Relaxed surfaces of MoNb2AsTe4Sb2 (I-42m)

Miller indices refer to the conventional cell with roughly a = 9.7 Å, c = 9.6 Å. A slab's termination, or an adsorbate's site, needn't be the most stable one. Unless it was free, the lattice is the bulk crystal's, which may come from another functional.

A (100) slab (6 As, 6 Mo, 12 Nb, 12 Sb and 24 Te atoms), relaxed in r2SCAN+rVV10:
60
Lattice="9.6148 0 0 0 9.7018 0 0 0 29.3393" pbc="T T F"
Te 4.813 9.692 7.315
Sb 2.506 1.568 7.801
Sb 6.401 6.345 8.038
Te 6.323 3.476 8.137
Te 3.252 6.179 8.324
Nb 9.517 0.018 8.756
Te 9.556 7.069 9.231
As 7.118 0.107 9.452
Te 9.604 2.671 9.683
Nb 4.8 1.504 9.776
Nb 4.744 8.23 9.801
Mo 8.066 4.918 9.9
As 2.429 9.642 9.901
Mo 1.425 4.983 9.966
Nb 0.063 0.194 11.289
Te 3.261 3.394 11.252
Te 6.38 6.529 11.337
Sb 6.399 3.284 11.375
Sb 3.148 6.561 11.438
Te 4.819 0.078 12.214
Te 9.567 5.021 12.246
Sb 1.665 1.823 13.022
Sb 7.999 8.208 12.992
Te 8.043 1.701 13.09
Nb 4.811 4.95 13.129
Te 1.573 8.272 13.097
Mo 6.292 0.118 14.645
Te 4.803 2.529 14.648
Nb 9.61 3.489 14.648
As 2.41 4.981 14.645
Nb 9.61 6.501 14.648
Te 4.803 7.391 14.648
Mo 3.313 0.118 14.651
As 7.195 4.981 14.651
Te 1.563 1.701 16.206
Nb 4.794 4.95 16.167
Te 8.032 8.272 16.199
Sb 7.94 1.823 16.274
Sb 1.606 8.208 16.304
Te 4.786 0.078 17.082
Te 0.038 5.021 17.05
Sb 3.206 3.284 17.921
Sb 6.457 6.561 17.858
Nb 9.542 0.194 18.007
Te 6.344 3.394 18.044
Te 3.225 6.529 17.959
Mo 8.181 4.983 19.33
Mo 1.539 4.918 19.396
As 7.177 9.642 19.395
Nb 4.805 1.504 19.52
Nb 4.861 8.23 19.495
Te 0.001 2.671 19.613
As 2.488 0.107 19.844
Te 0.05 7.069 20.065
Nb 0.088 0.018 20.54
Te 6.353 6.179 20.972
Te 3.282 3.476 21.159
Sb 3.204 6.345 21.258
Sb 7.099 1.568 21.495
Te 4.792 9.692 21.981

A (100) slab (6 As, 6 Mo, 12 Nb, 12 Sb and 24 Te atoms), relaxed in r2SCAN+rVV10 with the first 20 atoms held:
60
Lattice="9.6148 0 0 0 9.7018 0 0 0 28.5311" pbc="T T F"
Te 4.807 0 12.247
Te 0 4.851 12.241
Sb 1.617 1.621 13.049
Sb 7.998 8.081 13.049
Te 8.044 1.557 13.112
Te 1.57 8.145 13.112
Nb 4.807 4.851 13.164
Mo 3.319 0 14.67
Mo 6.296 0 14.67
Te 4.807 2.422 14.67
Nb 0 3.345 14.67
As 2.404 4.851 14.67
As 7.211 4.851 14.67
Nb 0 6.357 14.67
Te 4.807 7.28 14.67
Te 1.57 1.557 16.227
Nb 4.807 4.851 16.176
Te 8.044 8.145 16.227
Sb 7.998 1.621 16.29
Sb 1.617 8.081 16.29
Te 4.807 0 7.417
Te 0 4.851 7.484
Sb 3.077 3.305 8.062
Sb 6.538 6.397 8.062
Te 6.351 3.418 8.153
Te 3.264 6.284 8.153
Nb 0 0 8.802
As 2.503 0.026 9.403
As 7.112 9.676 9.403
Te 0 2.518 9.723
Te 0 7.184 9.723
Nb 4.809 1.5 9.816
Nb 4.806 8.202 9.816
Mo 8.125 4.842 9.895
Mo 1.49 4.859 9.895
Nb 0 0 11.335
Sb 6.422 3.211 11.414
Te 3.239 3.275 11.369
Te 6.375 6.427 11.369
Sb 3.193 6.49 11.414
Te 0 4.851 17.037
Te 4.807 0 17.155
Sb 3.182 3.225 17.915
Sb 6.433 6.477 17.915
Nb 0 0 18.032
Te 6.376 3.27 17.957
Te 3.239 6.432 17.957
Mo 8.147 4.838 19.365
Mo 1.467 4.864 19.365
Nb 4.8 1.561 19.568
Nb 4.815 8.141 19.568
Te 0.023 2.61 19.809
Te 9.592 7.092 19.809
As 7.031 0.025 19.928
As 2.584 9.677 19.928
Nb 0 0 20.538
Sb 6.639 3.276 21.202
Te 3.173 3.53 21.193
Te 6.442 6.171 21.193
Sb 2.976 6.425 21.202

A (101) slab (4 As, 4 Mo, 8 Nb, 8 Sb and 16 Te atoms), relaxed in r2SCAN+rVV10 with the first 16 atoms held:
40
Lattice="8.377 0 0 -2.7589 7.9096 0 0 0 27.9366" pbc="T T F"
Nb 0.822 1.263 12.008
Te 3.66 1.44 12.027
Te 0.054 4.001 11.988
Sb 5.564 3.986 12.016
Sb 1.831 6.637 12
Nb 4.696 6.717 12.008
Te 6.92 1.035 13.717
As -1.43 6.965 13.715
Te 3.66 5.26 14.219
Sb 1.81 2.677 14.297
Mo 4.663 2.638 14.365
Nb 0.822 5.366 14.362
Te 4.115 0.056 15.422
Te 6.92 4.006 15.422
Mo 6.372 1.424 16.48
Nb -0.922 6.605 16.482
Te 1.011 1.238 7.05
Sb 4.854 6.606 7.188
Mo -0.884 6.594 7.931
Nb 6.724 1.184 8.043
Te 4.216 0.044 8.364
Te 6.956 3.94 8.367
Sb 1.82 2.693 9.521
Te 3.641 5.244 9.545
Nb 4.772 2.579 9.692
Mo 0.769 5.43 9.698
Te -1.417 6.96 10.421
As 6.984 0.969 10.46
Sb 4.602 6.68 16.516
Te 0.798 1.31 16.611
Te 4.139 3.025 17.095
As 1.333 4.995 17.104
Nb 1.85 2.865 18.707
Nb 3.526 5.292 18.689
Sb 7.398 2.745 18.781
Sb 2.671 0.13 18.923
Te 5.66 0.165 18.982
Te 6.346 5.494 18.999
As 3.785 3.33 20.419
Te 1.67 4.809 20.753

A (110) slab (4 As, 4 Mo, 8 Nb, 8 Sb and 16 Te atoms), relaxed in r2SCAN+rVV10 with the first 14 atoms held:
40
Lattice="8.377 0 0 -2.8592 7.8739 0 0 0 28.5004" pbc="T T F"
Mo 0.854 1.219 12.537
Te 3.661 1.387 12.537
Te 0.054 3.915 12.537
Sb 5.564 3.946 12.537
Sb 1.81 6.576 12.537
Mo 4.663 6.655 12.537
Te 6.974 0.983 14.25
Te -1.457 6.891 14.25
Te 3.66 5.223 14.74
Sb 1.831 2.613 14.829
Nb 4.696 2.58 14.903
Nb 0.822 5.294 14.903
As 4.188 0 15.968
As -1.43 3.937 15.968
Te 4.37 2.879 7.309
Te 0.899 1.273 7.653
Sb 4.692 6.587 7.776
Nb 6.4 1.332 8.204
Nb -0.954 6.541 8.325
As -1.137 4.074 8.841
As 1.357 7.67 8.967
Nb 4.735 2.518 10.136
Sb 1.816 2.579 10.098
Te 3.71 5.232 10.183
Nb 0.833 5.325 10.208
Te 6.987 0.971 10.869
Te -1.449 6.886 10.935
Nb 6.448 1.361 17.049
Nb -0.929 6.524 17.092
Sb 4.589 6.574 17.079
Te 0.905 1.271 17.152
Te 1.354 4.976 17.643
Te 4.207 2.969 17.678
Mo 1.965 2.807 19.21
Mo 3.611 5.123 19.198
Sb -0.782 2.678 19.333
Sb 2.795 0.216 19.432
Te 5.82 0 19.581
Te 6.328 5.385 19.618
Te 2.073 4.537 21.241

A (211) slab (6 As, 6 Mo, 12 Nb, 12 Sb and 24 Te atoms), relaxed in r2SCAN+rVV10 with the first 24 atoms held:
60
Lattice="8.377 0 0 -0.1002 13.6587 0 0 0 26.6496" pbc="T T F"
Sb 0.046 0.049 11.343
Te 1.403 3.456 11.345
Te 2.913 0.022 11.359
Te 1.356 10.285 11.35
As 4.188 5.168 12.336
Te 4.162 8.585 12.337
Te 6.519 2.259 12.606
Nb 6.44 6.877 12.575
Te 6.42 11.495 12.628
Nb 3.681 2.403 12.711
Mo 3.613 11.35 12.712
Te 0.901 6.897 12.752
Nb 1.937 4.529 13.939
Mo 1.905 9.241 13.937
Sb 4.69 0.047 13.994
Sb 7.449 4.595 13.986
Sb 7.428 9.174 13.976
Nb 7.555 0.055 14.074
As 1.43 1.764 14.314
Te 1.356 12.006 14.312
Te 4.215 3.477 15.305
Sb 2.805 6.899 15.298
Te 5.672 6.872 15.313
Te 4.162 10.306 15.3
Te 7.648 10.717 7.168
Te 0.408 6.656 7.342
Te 1.254 1.895 8.278
Te 3.694 4.806 8.419
As 1.361 11.7 8.433
Te 3.691 8.914 8.462
Nb 3.45 0.022 8.719
Te 6.315 0.132 8.791
Mo 0.918 4.532 8.921
Nb 0.847 9.108 8.87
Sb 4.64 2.482 9.838
Sb 4.534 11.282 9.881
Mo 7.537 2.417 10.023
Nb 7.463 11.278 9.969
Sb 1.879 6.815 10.107
Nb 4.69 6.838 10.143
Te 6.974 5.136 10.28
As 6.962 8.58 10.347
As 6.984 12.049 16.278
Te 7.027 1.812 16.398
Nb 0.907 0.042 16.515
Te 3.716 0.026 16.623
Mo 6.499 4.548 16.625
Te 0.944 9.214 16.684
Nb 6.449 9.283 16.672
Te 0.938 4.612 16.804
Mo 4.673 2.366 17.726
Nb 4.687 11.388 17.858
Sb 7.585 6.875 18.018
Nb 2.311 7.004 17.983
Sb 1.977 2.117 18.104
As 4.074 8.786 18.099
Sb 1.73 11.643 18.199
Te 4.402 5.028 18.378
Sb 5.185 0.231 19.252
Te 6.885 10.323 19.251

A (112) slab (6 As, 6 Mo, 12 Nb, 12 Sb and 24 Te atoms), relaxed in r2SCAN+rVV10 with the first 24 atoms held:
60
Lattice="8.377 0 0 0 13.7204 0 0 0 26.6132" pbc="T T F"
As 4.088 3.43 11.349
Te 5.572 6.86 11.327
As 4.088 10.29 11.349
Sb 2.705 6.86 11.358
Te 6.874 1.713 12.332
Te 6.874 12.008 12.332
Mo 0.754 0 12.568
Te 0.801 4.658 12.635
Te 0.801 9.062 12.635
Te 3.561 0 12.736
Nb 6.34 4.495 12.707
Nb 6.34 9.225 12.707
Nb 4.596 2.365 13.929
Nb 4.596 11.355 13.929
Sb 1.731 2.292 13.962
Sb 7.328 6.86 13.989
Sb 1.731 11.429 13.962
Mo 1.804 6.86 14.067
Te 4.061 5.147 14.303
Te 4.061 8.573 14.303
Sb 5.464 0 15.295
Te 8.331 0 15.264
As 6.847 3.43 15.286
As 6.847 10.29 15.286
Te 3.366 13.554 7.199
As 1.684 3.376 7.489
Sb 0.718 0.84 7.64
Te 4.119 5.038 8.349
Te 4.034 8.68 8.296
Te 6.501 11.659 8.402
Te 6.388 2.15 8.473
Te 0.613 6.875 8.727
Mo 6.205 6.855 8.784
Nb 3.61 2.283 8.867
Nb 3.73 11.32 9.029
Sb 7.293 9.242 9.828
Sb 7.302 4.511 9.877
Nb 1.855 4.466 9.999
Nb 1.858 9.225 10.031
Mo 7.471 0.046 10.091
Sb 4.667 13.693 10.131
Te 1.305 11.983 10.289
Te 1.323 1.754 10.518
Te 1.311 5.167 16.337
Te 1.334 8.581 16.44
Mo 3.59 6.855 16.467
Nb 0.715 2.343 16.602
Nb 0.762 11.37 16.608
Te 6.364 6.874 16.695
Te 3.628 2.322 16.783
Te 3.633 11.393 16.808
Nb 7.239 9.385 17.496
Nb 7.239 4.428 17.609
Mo 4.769 13.7 17.878
Sb 1.961 0.015 17.953
Sb 4.516 8.895 18.126
Sb 4.438 4.827 18.154
Te 6.875 1.781 18.344
Te 6.948 11.946 18.383
As 0.611 3.361 19.106
